Relaxed structures: Ba0.5Ca0.5Zr0.75Ge0.25O3/SrSnO3 on AgNbO3(001)

Each layer is strained to the substrate's lattice, and an alloy is one ordered cell. In a superlattice, the layers' middles were held while the interfaces relaxed.

A superlattice of the two layers (Ba5Ca6Ge3O72Sn13Sr13Zr8), relaxed in r2SCAN:
120
Lattice="5.555 0 0 0 5.555 0 -0.0735 0.079 50.0134" pbc="T T T"
Sn 2.793 2.77 0.051
O 4.512 3.793 0.351
O 0.089 0.245 2.096
Ba 2.809 5.518 2.121
Ca 0.107 2.69 2.213
O 2.509 2.671 2.19
O 4.206 3.994 3.904
O 4.062 1.429 4.152
Ge 2.782 2.793 4.168
O 1.487 4.143 4.162
Zr 5.542 5.551 4.159
O 1.336 1.579 4.39
O 3.049 2.925 6.138
Ca 5.479 2.851 6.052
Ba 2.712 0.074 6.162
O 5.401 5.246 6.222
O 1.007 1.776 7.888
Zr 5.528 0.029 8.317
O 3.797 1.079 8.307
Zr 2.751 2.807 8.317
O 1.705 4.535 8.327
O 4.495 3.838 8.745
O 0.103 0.362 10.413
O 2.455 2.678 10.494
Ba 2.79 5.541 10.469
Ca 0.029 2.757 10.574
O 4.167 4.036 12.21
Zr 5.515 0.044 12.475
O 4.038 1.477 12.476
Ge 2.737 2.821 12.475
O 1.437 4.166 12.475
O 1.308 1.607 12.741
Ca 5.446 2.886 14.377
Ba 2.685 0.102 14.482
O 3.02 2.965 14.457
O 5.372 5.281 14.537
O 0.976 1.809 16.217
O 3.766 1.111 16.639
Zr 5.501 0.063 16.653
Zr 2.72 2.837 16.651
O 1.674 4.567 16.662
O 4.461 3.874 17.084
O 0.069 0.407 18.766
O 2.413 2.715 18.849
Ba 2.773 5.56 18.827
Ca 0.004 2.793 18.904
O 4.203 4.002 20.564
Zr 5.49 0.09 20.845
Ge 2.699 2.853 20.845
O 3.922 1.429 20.889
O 1.487 4.28 20.878
O 1.248 1.674 21.138
Ca 5.367 2.947 22.779
O 2.975 3.042 22.785
Sr 2.649 0.146 22.856
O 5.324 5.384 22.882
O 0.98 1.805 24.574
Sn 5.465 0.087 24.921
O 3.753 1.157 24.928
Sn 2.694 2.878 24.874
O 1.638 4.591 24.939
O 4.406 3.925 25.096
Sr 2.709 0.079 27.007
O 0.027 0.211 27.004
O 2.571 2.752 26.993
Sr 5.497 2.84 27.013
O 3.789 4.549 29.014
Sn 5.492 0.083 29.108
O 4.419 1.791 29.106
Sn 2.698 2.845 29.096
O 0.99 3.919 29.106
O 1.656 1.126 29.197
Sr 2.729 0.055 31.212
O 5.443 0.054 31.208
O 2.73 2.894 31.205
Sr 5.484 2.853 31.207
Sn 5.481 0.08 33.311
O 3.766 1.142 33.312
O 0.989 1.795 33.31
Sn 2.704 2.858 33.311
O 4.419 3.92 33.312
O 1.642 4.573 33.31
Sr 2.704 0.08 35.398
O 5.483 0.08 35.398
O 2.702 2.857 35.398
Sr 5.482 2.857 35.398
Sn 5.481 0.08 37.486
O 1.642 1.142 37.487
O 4.419 1.795 37.485
Sn 2.704 2.857 37.486
O 0.989 3.919 37.487
O 3.766 4.573 37.485
Sr 2.704 0.08 39.574
O 5.48 0.08 39.574
O 2.706 2.857 39.574
Sr 5.481 2.857 39.574
O 0.984 1.801 41.639
Sn 5.482 0.084 41.66
O 3.766 1.144 41.66
Sn 2.7 2.858 41.664
O 4.414 3.926 41.686
O 1.64 4.574 41.658
O -0.023 0.118 43.746
Sr 2.682 0.104 43.739
O 2.666 2.811 43.751
Sr 5.482 2.86 43.754
O 3.759 4.582 45.732
Sn 5.474 0.076 45.827
O 4.417 1.794 45.84
Sn 2.712 2.868 45.846
O 0.994 3.925 45.845
O 1.619 1.168 45.92
Sr 2.708 0.076 47.883
Sr 5.481 2.858 47.932
O 2.829 2.957 47.934
O 5.394 5.529 47.906
O 3.771 1.156 49.916
O 1.016 1.797 49.927
O 1.651 4.536 49.931
Zr -0.064 5.629 50.008
